Relaxed point defects in HgCd4Te5 (R3m)

Each is one defect in a periodic cell, named by the atoms that it adds and removes. Nearby atoms may have rearranged, and its site needn't be the most stable one. Unless it was free, the lattice is the bulk crystal's, which may come from another functional.

One Te vacancy (Cd28Hg7Te34, charge -2), relaxed in r2SCAN+rVV10:
69
Lattice="-9.2207 -7.9853 0 2.3052 -11.978 0 0 -2.6618 18.8117" pbc="T T T"
Hg 0.261 -7.275 0.015
Te -4.641 -15.938 2.473
Te -6.909 -19.926 2.779
Te -6.911 -12.003 2.781
Te -2.331 -11.965 2.767
Te -4.622 -7.972 2.798
Te -2.302 -3.997 2.788
Te 0.02 -7.992 2.869
Cd -4.718 -5.24 3.612
Cd -6.787 -17.233 3.695
Cd -4.622 -13.418 3.671
Cd 0 -13.292 3.662
Cd -6.926 -9.336 3.685
Cd -2.313 -9.325 3.719
Cd 0.017 -5.322 3.768
Te 0.021 -13.297 6.548
Te -4.588 -5.332 6.516
Te -6.884 -17.309 6.572
Te -4.592 -13.33 6.554
Te -6.901 -9.333 6.563
Te -2.298 -9.319 6.593
Te 0.005 -5.331 6.626
Cd -4.568 -18.646 7.503
Cd -6.891 -14.657 7.53
Cd -2.273 -14.657 7.485
Cd -4.599 -10.678 7.517
Cd 0.025 -10.645 7.525
Cd 0.01 -2.66 7.52
Cd -2.304 -6.663 7.556
Te -4.557 -18.652 10.344
Te -2.242 -14.642 10.33
Te -6.897 -14.657 10.377
Te -4.572 -10.662 10.363
Te 0.023 -10.645 10.38
Te -2.242 -6.678 10.414
Te 0.035 -2.68 10.357
Cd -6.876 -19.979 11.293
Cd -4.553 -15.977 11.27
Cd -6.873 -11.992 11.336
Cd -2.272 -12.003 11.363
Cd -4.563 -8.005 11.361
Cd -2.263 -4.006 11.365
Cd 0.062 -8.017 11.456
Te -6.857 -20.053 14.108
Te -4.485 -15.958 14.081
Te -6.866 -12.01 14.154
Te -2.286 -12.014 14.188
Te -4.552 -7.989 14.174
Te -2.225 -3.98 14.186
Te 0.124 -8.058 14.305
Cd -6.7 -17.409 15.073
Cd -2.207 -17.3 15.203
Cd -4.584 -13.347 15.226
Cd 0.041 -13.302 15.224
Cd -6.84 -9.377 15.196
Cd -2.265 -9.354 15.204
Cd 0.063 -5.342 15.207
Hg -5.52 -17.959 17.576
Te -2.441 -17.191 17.976
Te -4.942 -13.621 17.991
Te 0.069 -12.905 18
Te -2.467 -9.403 17.991
Te -6.913 -9.055 17.964
Te 0.062 -5.326 17.997
Hg -2.253 -14.433 18.636
Hg -6.9 -22.527 18.657
Hg -4.905 -10.893 18.722
Hg -2.403 -6.609 18.657
Hg -7.395 -15.653 18.781

One Te vacancy (Cd28Hg7Te34, charge +1, atomic moments summing to 0.5 μB), loosely relaxed in r2SCAN+rVV10:
69
Lattice="-9.2207 -7.9853 0 2.3052 -11.978 0 0 -2.6618 18.8117" pbc="T T T"
Hg -2.532 -4.156 0.005
Hg -0.146 -0.255 0.028
Hg -2.125 -11.743 0.093
Hg -4.133 -16.271 0.184
Hg -6.912 -11.532 0.255
Te -4.64 -7.972 2.739
Te 0.01 -7.956 2.715
Te -6.913 -19.984 2.833
Te -2.366 -3.983 2.821
Te -4.682 -15.96 2.871
Te -2.295 -11.925 2.874
Te -6.965 -12.011 2.952
Cd -2.306 -9.215 3.71
Cd -4.659 -5.345 3.745
Cd -7.026 -17.326 3.782
Cd -4.564 -13.284 3.784
Cd 0.002 -13.308 3.781
Cd -6.887 -9.297 3.77
Cd -0.11 -5.382 3.788
Te -2.302 -9.296 6.544
Te -6.919 -17.32 6.591
Te -4.617 -13.311 6.597
Te -0.014 -13.307 6.597
Te -6.911 -9.319 6.58
Te -4.632 -5.338 6.565
Te -0.013 -5.319 6.599
Cd -4.607 -18.648 7.547
Cd -6.927 -14.659 7.51
Cd -2.31 -14.665 7.508
Cd -4.593 -10.636 7.518
Cd -0.021 -10.64 7.535
Cd -2.32 -6.654 7.515
Cd -0.003 -2.651 7.515
Te -6.925 -14.652 10.344
Te -2.299 -14.641 10.339
Te -4.605 -10.649 10.341
Te -2.323 -6.649 10.337
Te -0.007 -2.672 10.34
Te -4.619 -18.636 10.363
Te -0.011 -10.641 10.355
Cd -6.916 -11.989 11.244
Cd -6.926 -19.981 11.261
Cd -4.601 -15.961 11.263
Cd -2.304 -11.989 11.283
Cd -4.611 -7.996 11.276
Cd -0.024 -7.978 11.267
Cd -2.306 -3.998 11.275
Te -6.964 -20.045 14.1
Te -4.577 -15.961 14.106
Te -0.014 -15.981 14.121
Te -2.312 -11.989 14.116
Te -6.929 -11.949 14.082
Te -4.592 -8.005 14.109
Te -0.076 -7.962 14.11
Cd -6.941 -17.327 14.49
Cd -4.643 -13.282 15.006
Cd -6.894 -9.293 15.022
Cd 0.021 -5.291 15.027
Cd -2.28 -17.358 15.055
Cd -0.073 -13.358 15.135
Cd -2.332 -9.358 15.131
Te -4.59 -13.349 17.832
Te -7.064 -9.393 17.845
Te -0.103 -5.517 17.845
Te -2.325 -17.148 17.881
Te 0.144 -13.149 17.922
Te -2.266 -9.441 17.917
Hg -4.696 -10.642 18.68
Hg 0.583 -10.225 18.653

One Te vacancy (Cd28Hg7Te34, charge -1, atomic moments summing to 0.6 μB), loosely relaxed in r2SCAN+rVV10:
69
Lattice="-9.2207 -7.9853 0 2.3052 -11.978 0 0 -2.6618 18.8117" pbc="T T T"
Hg 0.009 -7.716 0.08
Te -4.639 -15.935 2.442
Te -6.914 -12.047 2.67
Te -6.914 -19.955 2.825
Te -2.331 -11.968 2.764
Te -4.622 -7.96 2.793
Te -2.323 -3.989 2.791
Te 0.047 -7.953 2.912
Cd -6.905 -9.389 3.645
Cd -4.726 -5.242 3.632
Cd -6.752 -17.249 3.696
Cd -4.633 -13.413 3.665
Cd -0.028 -13.304 3.714
Cd -2.315 -9.327 3.7
Cd 0.02 -5.246 3.786
Te -4.579 -13.325 6.532
Te -6.891 -9.342 6.522
Te -4.596 -5.325 6.519
Te -6.876 -17.302 6.558
Te 0.012 -13.303 6.579
Te -2.278 -9.299 6.565
Te 0.022 -5.311 6.627
Cd -4.573 -18.661 7.493
Cd -2.285 -14.664 7.525
Cd -6.869 -14.649 7.522
Cd -4.577 -10.667 7.483
Cd 0.032 -10.638 7.517
Cd -2.295 -6.646 7.542
Cd 0.026 -2.64 7.537
Te -4.567 -18.635 10.343
Te -4.564 -10.648 10.329
Te -2.266 -14.657 10.367
Te -6.888 -14.64 10.368
Te 0.029 -10.634 10.37
Te -2.239 -6.665 10.397
Te 0.032 -2.639 10.375
Cd -6.876 -19.938 11.329
Cd -4.586 -15.981 11.327
Cd -6.868 -11.967 11.3
Cd -2.269 -11.996 11.32
Cd -4.564 -7.994 11.317
Cd 0.068 -8.002 11.416
Cd -2.256 -3.999 11.351
Te -6.869 -11.989 14.125
Te -4.555 -7.979 14.142
Te -6.856 -19.989 14.169
Te -4.494 -15.927 14.163
Te -2.276 -11.99 14.154
Te -2.217 -3.986 14.182
Te 0.14 -8.033 14.276
Cd -6.7 -17.358 15.124
Cd -2.25 -9.329 15.12
Cd -2.199 -17.308 15.178
Cd -4.574 -13.266 15.232
Cd 0.03 -13.302 15.16
Cd -6.837 -9.367 15.151
Cd 0.075 -5.333 15.192
Hg -5.552 -18.016 17.943
Te -2.478 -17.189 17.949
Te -2.416 -9.279 17.93
Te -6.947 -9.039 17.928
Te -4.965 -13.494 17.988
Te 0.082 -13.114 17.969
Te 0.165 -5.42 17.992
Hg -7.448 -15.901 18.719
Hg -2.38 -14.425 18.654
Hg -4.794 -10.772 18.725
Hg -2.376 -6.472 18.696
Hg -9.106 -10.64 18.768

One Te vacancy (Cd28Hg7Te34, charge -3, atomic moments summing to 0.6 μB), loosely relaxed in r2SCAN+rVV10:
69
Lattice="-9.2207 -7.9853 0 2.3052 -11.978 0 0 -2.6618 18.8117" pbc="T T T"
Hg -6.976 -13.027 0.094
Te -4.634 -15.917 2.525
Te 0.034 -7.948 2.581
Te -6.907 -19.895 2.763
Te -2.312 -11.945 2.797
Te -4.587 -7.956 2.816
Te -2.282 -3.983 2.803
Te -6.906 -11.976 2.902
Cd -6.884 -17.17 3.639
Cd -4.701 -5.228 3.617
Cd -4.593 -13.395 3.722
Cd 0.024 -13.279 3.67
Cd -6.92 -9.278 3.682
Cd -2.196 -9.255 3.654
Cd 0.011 -5.402 3.727
Te -6.912 -17.292 6.539
Te -4.597 -5.317 6.534
Te -4.594 -13.325 6.605
Te 0.008 -13.294 6.567
Te -6.908 -9.301 6.571
Te -2.291 -9.302 6.552
Te -0.002 -5.339 6.603
Cd -4.597 -18.611 7.505
Cd -6.909 -14.659 7.55
Cd -2.277 -14.656 7.543
Cd -4.593 -10.646 7.499
Cd 0.012 -10.631 7.53
Cd 0.011 -2.665 7.5
Cd -2.31 -6.66 7.557
Te -4.612 -18.631 10.35
Te 0.003 -2.686 10.345
Te -6.921 -14.66 10.394
Te -2.291 -14.657 10.389
Te -4.6 -10.654 10.352
Te -0.016 -10.645 10.38
Te -2.285 -6.683 10.409
Cd -6.917 -19.984 11.306
Cd -6.902 -11.987 11.343
Cd -4.602 -15.983 11.383
Cd -2.311 -11.999 11.384
Cd -4.621 -7.997 11.359
Cd -2.286 -4.015 11.378
Cd 0.024 -8.013 11.461
Te -6.935 -20.073 14.108
Te -4.679 -16.042 14.18
Te -6.906 -12.023 14.158
Te -2.338 -12.015 14.2
Te -4.641 -7.992 14.17
Te -2.293 -4.038 14.194
Te 0.049 -8.064 14.285
Cd -2.319 -17.301 15.214
Cd -4.621 -13.391 15.223
Cd -0.016 -13.361 15.215
Cd -6.926 -9.385 15.211
Cd -2.355 -9.331 15.217
Cd 0.018 -5.363 15.234
Cd -6.922 -17.517 15.389
Hg -5.306 -18.008 17.617
Te -2.339 -17.266 18.005
Te -4.862 -13.519 18.009
Te 0.047 -12.975 17.98
Te -2.35 -9.385 18.002
Te -6.911 -9.072 17.982
Te 0.223 -5.362 18.014
Hg 0.617 -9.877 18.094
Hg 2.299 -14.589 18.594
Hg -2.258 -14.509 18.642
Hg -2.239 -6.603 18.65
Hg -4.754 -10.765 18.704

One Hg vacancy (Cd28Hg6Te35, charge -2), relaxed in r2SCAN+rVV10:
69
Lattice="-9.2207 -7.9853 0 2.3052 -11.978 0 0 -2.6618 18.8117" pbc="T T T"
Te -6.919 -19.965 2.519
Te -4.643 -15.981 2.79
Te -2.283 -11.994 2.797
Te -6.915 -11.947 2.789
Te -4.63 -7.994 2.797
Te 0.019 -7.991 2.791
Te -2.313 -3.97 2.792
Cd -6.917 -17.448 3.682
Cd -4.614 -13.313 3.682
Cd 0.127 -13.248 3.688
Cd -2.299 -9.322 3.685
Cd -7.037 -9.247 3.686
Cd -4.617 -5.324 3.69
Cd 0.003 -5.319 3.683
Te -6.917 -17.3 6.553
Te -4.613 -13.306 6.553
Te 0.001 -13.31 6.558
Te -6.917 -9.316 6.554
Te -2.299 -9.315 6.557
Te -4.617 -5.325 6.56
Te -0.003 -5.318 6.554
Cd -4.618 -18.64 7.511
Cd -6.916 -14.643 7.502
Cd -2.303 -14.642 7.502
Cd 0.01 -10.654 7.512
Cd -4.605 -10.646 7.501
Cd -2.303 -6.655 7.503
Cd 0.003 -2.659 7.515
Te -4.616 -18.627 10.349
Te -6.915 -14.633 10.341
Te -2.302 -14.638 10.341
Te -4.609 -10.649 10.341
Te -2.313 -6.649 10.343
Te 0.003 -10.639 10.351
Te -0.001 -2.659 10.35
Cd -6.914 -19.966 11.337
Cd -4.607 -15.967 11.318
Cd -6.912 -11.977 11.332
Cd -2.296 -11.981 11.319
Cd -4.614 -7.99 11.319
Cd 0 -7.977 11.318
Cd -2.302 -3.994 11.335
Te -6.917 -19.982 14.144
Te -4.612 -15.968 14.133
Te 0.009 -15.964 14.144
Te -6.94 -11.966 14.141
Te -2.294 -11.989 14.139
Te -4.626 -7.99 14.142
Te 0.002 -7.971 14.136
Cd -6.917 -17.321 15.112
Cd -2.291 -17.3 15.121
Cd -4.627 -13.296 15.114
Cd -2.302 -9.32 15.102
Cd -0.007 -13.309 15.221
Cd -6.903 -9.313 15.228
Cd -0.001 -5.34 15.224
Te -6.908 -17.3 17.917
Te -2.309 -17.299 17.93
Te -4.624 -13.285 17.922
Te -2.295 -9.306 17.914
Te 0.302 -13.503 17.982
Te -7.241 -9.495 17.987
Te 0.002 -4.953 17.981
Hg -4.567 -18.826 18.698
Hg -7.091 -14.588 18.692
Hg -2.185 -14.52 18.709
Hg -0.009 -10.838 18.698
Hg -4.751 -10.526 18.709
Hg -2.122 -6.579 18.697

One interstitial Te atom (Cd28Hg7Te36, charge -2), loosely relaxed in r2SCAN+rVV10:
71
Lattice="-9.2207 -7.9853 0 2.3052 -11.978 0 0 -2.6618 18.8117" pbc="T T T"
Hg -5 -15.914 0.052
Hg -4.639 -7.451 0.121
Hg -2.507 -11.536 0.344
Hg -1.53 -4.307 0.302
Te -6.848 -12.008 2.552
Te 0.049 -8.02 2.665
Te -6.811 -19.953 2.77
Te -4.584 -15.975 2.86
Te -4.598 -8.005 2.887
Te -2.17 -4.027 2.993
Te -2.28 -11.94 3.053
Cd -6.929 -17.295 3.737
Cd -4.701 -13.288 3.741
Cd 0.131 -13.287 3.7
Cd -6.898 -9.481 3.698
Cd 0.237 -5.406 3.719
Cd -4.568 -5.336 3.739
Cd -2.19 -9.205 3.8
Te -6.892 -9.294 6.532
Te -6.899 -17.288 6.578
Te -4.645 -13.294 6.576
Te 0.019 -13.29 6.558
Te -2.312 -9.307 6.627
Te -4.604 -5.298 6.581
Te 0.024 -5.326 6.564
Cd -4.597 -18.63 7.519
Cd -2.315 -14.599 7.465
Cd -4.631 -10.647 7.543
Cd 0.025 -10.637 7.51
Cd -2.288 -6.641 7.513
Cd 0.04 -2.653 7.461
Cd -6.923 -14.64 7.559
Te -4.633 -18.629 10.343
Te -2.405 -14.587 10.268
Te 0.014 -10.582 10.323
Te -2.345 -6.637 10.322
Te 0.037 -2.59 10.272
Te -6.985 -14.592 10.363
Te -4.662 -10.652 10.358
Cd -2.325 -3.898 11.037
Cd -2.28 -11.93 11.235
Cd -4.689 -15.958 11.265
Cd -4.63 -7.993 11.309
Cd -6.949 -19.932 11.351
Cd -6.964 -11.949 11.406
Cd -0.054 -7.941 11.363
Te -0.1 -15.929 13.793
Te -4.748 -16.022 14.049
Te -2.329 -11.935 14.008
Te -4.664 -8.063 14.119
Te -7.001 -19.976 14.163
Te -7.172 -12.106 14.191
Te -0.092 -7.988 14.162
Cd -4.7 -13.32 14.889
Cd -2.355 -17.327 14.966
Cd -0.113 -13.396 15.027
Cd -6.979 -9.424 14.991
Cd -7.026 -17.331 15.232
Cd -2.35 -9.333 15.245
Cd -0.496 -5.417 15.372
Te -2.909 -5.433 17.264
Te -3.93 -12.461 17.472
Te -3.546 -16.453 17.747
Te 0.035 -14.029 17.813
Te -6.977 -9.157 17.826
Te -8.451 -13.585 17.925
Te -7.374 -17.329 18.012
Hg -5.8 -14.681 18.11
Te -2.064 -9.442 18.05
Hg 0.171 -11.423 18.438
Hg -8.95 -10.977 18.712

One interstitial Hg atom (Cd28Hg8Te35, charge +2), relaxed in r2SCAN+rVV10:
71
Lattice="-9.2207 -7.9853 0 2.3052 -11.978 0 0 -2.6618 18.8117" pbc="T T T"
Hg -2.435 -11.905 0.089
Hg -4.623 -7.991 0.103
Hg -9.095 -7.934 0.091
Hg -0.015 -7.635 0.126
Hg -2.266 -4.142 0.075
Hg -4.845 -16.181 0.163
Hg -6.602 -12.16 0.157
Te -2.307 -3.979 2.85
Te -6.939 -19.947 2.859
Te -4.589 -15.929 2.89
Te -6.965 -11.967 2.886
Te -2.317 -11.98 2.863
Te -4.621 -7.972 2.869
Te -0.002 -8.008 2.865
Cd -6.882 -17.293 3.798
Cd -4.636 -13.257 3.822
Cd -0.012 -13.308 3.799
Cd -6.932 -9.29 3.784
Cd -2.325 -9.326 3.791
Cd -0.038 -5.356 3.813
Cd -4.59 -5.322 3.803
Te -6.918 -17.295 6.594
Te -4.616 -13.301 6.615
Te -0.006 -13.308 6.597
Te -6.917 -9.314 6.585
Te -2.307 -9.313 6.591
Te -4.614 -5.314 6.603
Te -0.007 -5.317 6.609
Cd -4.611 -18.636 7.507
Cd -6.92 -14.64 7.519
Cd -2.307 -14.637 7.527
Cd -4.609 -10.639 7.521
Cd 0.002 -10.647 7.508
Cd -2.309 -6.66 7.513
Cd 0.004 -2.653 7.512
Te -4.626 -18.635 10.324
Te -6.912 -14.64 10.334
Te -2.323 -14.622 10.349
Te -4.614 -10.642 10.336
Te -0.007 -10.629 10.325
Te -2.313 -6.685 10.338
Te 0.022 -2.643 10.336
Cd -2.296 -4.003 11.064
Cd -6.934 -19.947 11.243
Cd -4.614 -15.989 11.236
Cd -6.903 -11.992 11.241
Cd -2.297 -11.958 11.238
Cd -4.638 -7.989 11.243
Cd 0.018 -7.98 11.252
Te -2.309 -3.992 14.043
Te -6.925 -19.961 14.071
Te -4.616 -15.953 14.066
Te -6.928 -11.955 14.07
Te -2.325 -11.987 14.066
Te -4.602 -7.973 14.071
Te -0.012 -7.982 14.08
Cd -6.913 -17.298 14.921
Cd -6.911 -9.292 14.933
Cd -2.305 -9.334 14.937
Cd -2.374 -17.326 15.016
Cd -4.635 -13.304 14.956
Cd -0.012 -13.242 15.007
Cd 0.068 -5.359 15.02
Hg 0.035 -15.98 17.027
Te -6.886 -17.321 17.769
Te -4.639 -13.247 17.788
Te -2.363 -9.36 17.773
Te -6.871 -9.339 17.771
Te -2.382 -17.332 17.905
Te -0.012 -13.221 17.899
Te 0.121 -5.394 17.913

One interstitial Hg atom (Cd28Hg8Te35, charge +1, atomic moments summing to 0.6 μB), relaxed in r2SCAN+rVV10:
71
Lattice="-9.2207 -7.9853 0 2.3052 -11.978 0 0 -2.6618 18.8117" pbc="T T T"
Hg -2.349 -11.929 0.048
Hg -2.273 -4.05 0.038
Hg -4.784 -16.14 0.12
Hg -6.665 -12.117 0.105
Hg -9.145 -7.964 0.054
Hg -4.62 -7.991 0.063
Hg -0.054 -7.74 0.093
Te -6.931 -19.951 2.847
Te -2.312 -11.978 2.846
Te -4.618 -7.974 2.848
Te -2.307 -3.976 2.837
Te -4.616 -15.959 2.89
Te -6.926 -11.977 2.88
Te -0.01 -7.98 2.872
Cd -6.914 -17.3 3.795
Cd -4.615 -13.287 3.802
Cd -0.007 -13.303 3.777
Cd -6.923 -9.304 3.765
Cd -2.319 -9.323 3.773
Cd -4.598 -5.32 3.776
Cd -0.018 -5.326 3.797
Te -6.925 -17.298 6.601
Te -4.619 -13.302 6.606
Te -0.005 -13.305 6.586
Te -6.91 -9.303 6.576
Te -2.312 -9.322 6.582
Te -4.611 -5.319 6.587
Te -0.006 -5.312 6.604
Cd -4.609 -18.629 7.511
Cd -6.922 -14.64 7.524
Cd -2.309 -14.638 7.508
Cd -4.614 -10.643 7.526
Cd -0.006 -10.65 7.517
Cd -2.306 -6.666 7.501
Cd 0.01 -2.645 7.499
Te -4.622 -18.632 10.331
Te -6.916 -14.641 10.343
Te -2.332 -14.62 10.322
Te -4.615 -10.643 10.344
Te -0.006 -10.633 10.335
Te -2.312 -6.69 10.318
Te 0.024 -2.639 10.314
Cd -2.302 -4.001 11.075
Cd -6.928 -19.954 11.261
Cd -4.611 -15.983 11.262
Cd -6.912 -11.988 11.258
Cd -2.299 -11.967 11.257
Cd -4.629 -7.985 11.26
Cd 0.008 -7.981 11.275
Te -2.313 -3.993 13.946
Te -6.928 -19.961 14.086
Te -4.612 -15.96 14.091
Te -6.934 -11.964 14.084
Te -2.316 -11.989 14.082
Te -4.605 -7.964 14.083
Te -0.008 -7.975 14.1
Cd -6.914 -17.299 14.987
Cd -4.631 -13.302 14.992
Cd -0.007 -13.289 15.026
Cd -6.911 -9.298 14.964
Cd -2.307 -9.331 14.972
Cd -2.335 -17.305 15.053
Cd 0.023 -5.334 15.052
Hg 0.027 -15.983 17.011
Te -6.915 -17.34 17.819
Te -4.584 -13.265 17.815
Te -6.896 -9.358 17.792
Te -2.38 -9.299 17.799
Te -2.461 -17.366 17.939
Te 0.011 -13.147 17.916
Te 0.187 -5.424 17.939

One interstitial Cd atom (Cd29Hg7Te35, charge +2), relaxed in r2SCAN+rVV10:
71
Lattice="-9.2207 -7.9853 0 2.3052 -11.978 0 0 -2.6618 18.8117" pbc="T T T"
Hg -2.402 -11.908 0.073
Hg -4.619 -7.995 0.108
Hg -9.107 -7.949 0.07
Hg -0.029 -7.613 0.146
Hg -2.291 -4.119 0.062
Hg -4.872 -16.185 0.163
Hg -6.593 -12.157 0.159
Te -6.934 -19.945 2.845
Te -2.305 -3.978 2.841
Te -4.588 -15.929 2.887
Te -6.963 -11.967 2.886
Te -2.314 -11.979 2.852
Te -4.622 -7.973 2.874
Te -0.001 -8.006 2.876
Cd -6.877 -17.296 3.795
Cd -4.631 -13.256 3.817
Cd -0.006 -13.305 3.791
Cd -6.936 -9.29 3.786
Cd -2.327 -9.329 3.792
Cd -0.039 -5.352 3.815
Cd -4.586 -5.32 3.799
Te -6.919 -17.296 6.592
Te -4.612 -13.302 6.612
Te -0.006 -13.309 6.592
Te -6.92 -9.316 6.588
Te -2.306 -9.31 6.592
Te -4.612 -5.315 6.6
Te -0.007 -5.314 6.613
Cd -4.61 -18.635 7.502
Cd -6.919 -14.64 7.512
Cd -2.304 -14.639 7.528
Cd -4.609 -10.639 7.517
Cd 0.002 -10.649 7.504
Cd -2.307 -6.657 7.519
Cd 0.001 -2.652 7.522
Te -4.624 -18.635 10.32
Te -6.91 -14.641 10.329
Te -4.613 -10.644 10.333
Te -0.005 -10.633 10.322
Te -2.312 -6.682 10.344
Te 0.02 -2.647 10.347
Te -2.321 -14.625 10.351
Cd -2.299 -4.003 11.087
Cd -6.931 -19.947 11.241
Cd -4.614 -15.99 11.235
Cd -6.901 -11.995 11.24
Cd -2.296 -11.959 11.237
Cd -4.637 -7.992 11.24
Cd 0.02 -7.984 11.246
Te -6.918 -19.961 14.069
Te -4.617 -15.953 14.066
Te -6.92 -11.958 14.069
Te -2.325 -11.985 14.066
Te -4.606 -7.982 14.069
Te -0.013 -7.989 14.075
Te -2.306 -3.992 14.084
Cd -6.914 -17.299 14.921
Cd -6.912 -9.299 14.946
Cd -2.307 -9.334 14.947
Cd -2.383 -17.339 15.013
Cd -4.628 -13.307 14.965
Cd -0.008 -13.226 15.011
Cd 0.08 -5.367 15.011
Cd 0.017 -15.969 17.029
Te -6.902 -17.318 17.77
Te -4.623 -13.251 17.796
Te -6.871 -9.345 17.78
Te -2.371 -9.349 17.781
Te -2.382 -17.329 17.895
Te 0.004 -13.219 17.894
Te 0.094 -5.389 17.896

Hg in place of one Te atom (Cd28Hg8Te34, charge -2), relaxed in r2SCAN+rVV10:
70
Lattice="-9.2207 -7.9853 0 2.3052 -11.978 0 0 -2.6618 18.8117" pbc="T T T"
Hg -2.378 -4.14 0
Hg -6.91 -11.614 0.325
Hg -7.008 -14.489 0.717
Te -4.632 -15.964 2.605
Te 0.007 -7.99 2.628
Te -6.919 -19.895 2.803
Te -2.319 -11.967 2.837
Te -4.591 -7.95 2.842
Te -2.287 -3.978 2.878
Te -6.917 -11.864 3.143
Cd -6.91 -17.182 3.721
Cd -4.572 -13.428 3.747
Cd 0.023 -13.269 3.737
Cd -2.234 -9.274 3.711
Cd -4.688 -5.247 3.695
Cd -0.03 -5.45 3.76
Cd -6.924 -9.127 3.856
Te -6.916 -17.309 6.587
Te -4.595 -13.327 6.615
Te 0.007 -13.309 6.601
Te -2.296 -9.32 6.578
Te 0 -5.355 6.616
Te -4.62 -5.316 6.574
Te -6.912 -9.293 6.689
Cd -4.582 -10.662 7.536
Cd 0.005 -10.646 7.547
Cd -2.327 -6.664 7.528
Cd -0.005 -2.696 7.532
Cd -4.603 -18.595 7.577
Cd -6.901 -14.666 7.554
Cd -2.284 -14.654 7.565
Te -4.609 -18.644 10.399
Te -6.906 -14.664 10.382
Te -2.293 -14.656 10.4
Te -4.595 -10.677 10.378
Te -0.015 -10.66 10.378
Te -2.335 -6.672 10.362
Te -0.009 -2.734 10.36
Cd -6.923 -20.024 11.26
Cd -6.899 -12.006 11.336
Cd -0.017 -7.985 11.318
Cd -4.596 -15.987 11.371
Cd -2.297 -12.005 11.395
Cd -4.614 -8.024 11.359
Cd -2.309 -4.036 11.385
Te -6.928 -20.152 14.05
Te -0.002 -8.042 14.116
Te -4.622 -16.052 14.172
Te -6.894 -12.027 14.156
Te -2.297 -12.024 14.211
Te -4.634 -8.03 14.169
Te -2.302 -4.074 14.2
Cd -6.931 -17.499 15.097
Cd -4.614 -13.392 15.138
Cd 0.045 -5.402 15.119
Cd -2.29 -17.362 15.23
Cd 0.005 -13.404 15.227
Cd -6.919 -9.391 15.208
Cd -2.334 -9.328 15.204
Hg 0.589 -10.146 17.246
Hg -5.33 -18.191 17.344
Te -0.025 -5.365 17.944
Te -2.425 -17.494 18.023
Te -4.547 -13.433 17.962
Te -0.002 -13.131 18.01
Te -2.224 -9.468 18.005
Te -6.906 -9.153 17.993
Hg -6.902 -22.568 18.667
Hg -4.659 -10.674 18.743
Hg -2.091 -14.846 18.756

Hg in place of one Te atom (Cd28Hg8Te34, charge -4), loosely relaxed in r2SCAN+rVV10:
70
Lattice="-9.2207 -7.9853 0 2.3052 -11.978 0 0 -2.6618 18.8117" pbc="T T T"
Hg -6.772 -14.267 0.729
Te -4.574 -15.924 2.713
Te 0.011 -7.95 2.653
Te -6.89 -19.868 2.799
Te -2.303 -11.964 2.832
Te -6.888 -11.891 2.825
Te -2.256 -3.973 2.841
Te -4.577 -7.941 2.885
Cd -6.899 -17.162 3.684
Cd 0.051 -13.266 3.673
Cd -6.918 -9.266 3.736
Cd -2.204 -9.271 3.688
Cd 0.088 -5.352 3.705
Cd -4.623 -5.238 3.706
Cd -4.633 -13.317 3.751
Te -6.916 -17.29 6.585
Te -4.592 -13.303 6.638
Te 0.035 -13.297 6.574
Te -6.907 -9.307 6.625
Te -2.299 -9.321 6.587
Te -4.619 -5.308 6.6
Te 0.003 -5.339 6.595
Cd -4.614 -18.622 7.543
Cd -2.261 -14.627 7.533
Cd 0.012 -10.645 7.539
Cd -2.315 -6.657 7.509
Cd 0.016 -2.685 7.535
Cd -6.906 -14.644 7.555
Cd -4.595 -10.644 7.562
Te -2.359 -6.661 10.345
Te -4.63 -18.65 10.369
Te -6.919 -14.662 10.383
Te -2.269 -14.627 10.365
Te -4.626 -10.67 10.403
Te -0.016 -10.668 10.368
Te -0.004 -2.728 10.37
Cd -6.928 -20.027 11.316
Cd -4.567 -15.978 11.321
Cd -0.048 -7.991 11.306
Cd -6.919 -12.02 11.415
Cd -2.31 -11.988 11.41
Cd -4.634 -8.007 11.384
Cd -2.315 -4.028 11.404
Te -6.953 -20.044 14.089
Te -4.609 -15.994 14.086
Te -0.098 -8.012 14.08
Te -6.925 -12.059 14.216
Te -2.322 -11.993 14.207
Te -4.697 -8.01 14.178
Te -2.32 -4.051 14.207
Cd -6.997 -17.351 15.237
Cd -2.353 -17.315 15.23
Cd -0.007 -13.365 15.225
Cd -6.984 -9.399 15.242
Cd -2.382 -9.305 15.214
Cd -4.581 -13.384 15.288
Cd -0.027 -5.405 15.288
Hg -6.905 -15.207 17.07
Hg -5.4 -18.371 17.348
Hg 0.624 -10.204 17.507
Te -2.527 -17.497 18.018
Te -0.067 -13.17 18.006
Te -2.217 -9.307 18.001
Te -6.84 -9.218 18.024
Te -4.626 -13.385 18.089
Te 0.102 -5.325 18.09
Hg 2.292 -14.571 18.595
Hg -2.217 -14.814 18.663
Hg -2.339 -6.567 18.679
Hg -4.517 -10.7 18.762
